Relaxed crystal structures

Ag3V4O12 (P2/c), relaxed in r2SCAN+U:
{"group": "P2/c", "cell": {"a": 5.905, "b": 9.126, "c": 10.635, "beta": 105.99}, "sites": [["Ag", "2e", 0, 0.0419, 0.25], ["Ag", "2e", 0, 0.6447, 0.25], ["Ag", "2f", 0.5, 0.8372, 0.25], ["V", "4g", 0.2328, 0.342, 0.4665], ["V", "4g", 0.2753, 0.1626, 0.0491], ["O", "4g", 0.0433, 0.2488, 0.1017], ["O", "4g", 0.1937, 0.1469, 0.888], ["O", "4g", 0.2059, 0.4858, 0.9257], ["O", "4g", 0.3041, 0.3314, 0.6308], ["O", "4g", 0.3084, 0.0049, 0.615], ["O", "4g", 0.4505, 0.2544, 0.4035]]}
